Relaxed point defects in Cr2AlC (P63/mmc)

Each is one defect in a periodic cell, named by the atoms that it adds and removes. Nearby atoms may have rearranged, and its site needn't be the most stable one. Unless it was free, the lattice is the bulk crystal's, which may come from another functional.

One Al vacancy (Al23C24Cr48), relaxed in PBEsol:
95
Lattice="-8.4347 -4.8698 0 8.4347 -4.8698 0 0 0 12.5975" pbc="T T T"
C 0 -9.738 0.005
C -1.405 -7.305 0.005
C 1.405 -7.305 0.005
C -5.626 -4.868 0.004
C -2.813 -4.87 0.004
C 0 -4.874 0.004
C 2.813 -4.87 0.004
C 5.626 -4.868 0.004
C -4.216 -2.434 0.004
C -1.405 -2.436 0.004
C 1.405 -2.436 0.004
C 4.216 -2.434 0.004
Cr -2.803 -6.498 1.064
Cr 0 -6.471 1.05
Cr 2.803 -6.498 1.064
Cr -7.01 -4.069 1.05
Cr -4.215 -4.057 1.066
Cr -1.408 -4.057 1.066
Cr 1.408 -4.057 1.066
Cr 4.215 -4.057 1.066
Cr 7.01 -4.069 1.05
Cr -2.812 -1.626 1.066
Cr 0 -1.613 1.064
Cr 2.812 -1.626 1.066
Al -2.73 -8.11 3.149
Al 2.73 -8.11 3.149
Al -1.371 -5.755 3.149
Al 1.371 -5.755 3.149
Al -4.213 -5.684 3.149
Al 4.213 -5.684 3.149
Al -7.075 -5.614 3.149
Al 7.075 -5.614 3.149
Al -2.812 -3.247 3.149
Al 0 -3.242 3.149
Al 2.812 -3.247 3.149
Cr -2.803 -6.498 5.234
Cr 0 -6.471 5.249
Cr 2.803 -6.498 5.234
Cr -7.01 -4.069 5.249
Cr -4.215 -4.057 5.233
Cr -1.408 -4.057 5.233
Cr 1.408 -4.057 5.233
Cr 4.215 -4.057 5.233
Cr 7.01 -4.069 5.249
Cr -2.812 -1.626 5.233
Cr 0 -1.613 5.234
Cr 2.812 -1.626 5.233
C 0 -9.738 6.294
C -1.405 -7.305 6.294
C 1.405 -7.305 6.294
C -5.626 -4.868 6.295
C -2.813 -4.87 6.295
C 0 -4.874 6.295
C 2.813 -4.87 6.295
C 5.626 -4.868 6.295
C -4.216 -2.434 6.295
C -1.405 -2.436 6.295
C 1.405 -2.436 6.295
C 4.216 -2.434 6.295
Cr -2.813 -8.113 7.362
Cr 0 -8.116 7.351
Cr 2.813 -8.113 7.362
Cr -4.221 -5.679 7.359
Cr -1.41 -5.682 7.362
Cr 1.41 -5.682 7.362
Cr 4.221 -5.679 7.359
Cr 0 -3.251 7.359
Cr -2.812 -3.247 7.36
Cr 2.812 -3.247 7.36
Cr -1.404 -0.815 7.362
Cr 1.404 -0.815 7.362
Al -1.402 -8.926 9.448
Al 1.402 -8.926 9.448
Al -2.815 -6.491 9.448
Al 0 -6.497 9.448
Al 2.815 -6.491 9.448
Al -4.218 -4.059 9.448
Al -1.405 -4.058 9.448
Al 1.405 -4.058 9.448
Al 4.218 -4.059 9.448
Al -2.812 -1.623 9.448
Al 0 -1.627 9.448
Al 2.812 -1.623 9.448
Cr -2.813 -8.113 11.534
Cr 0 -8.116 11.545
Cr 2.813 -8.113 11.534
Cr -4.221 -5.679 11.537
Cr -1.41 -5.682 11.534
Cr 1.41 -5.682 11.534
Cr 4.221 -5.679 11.537
Cr 0 -3.251 11.537
Cr -2.812 -3.247 11.536
Cr 2.812 -3.247 11.536
Cr -1.404 -0.815 11.534
Cr 1.404 -0.815 11.534
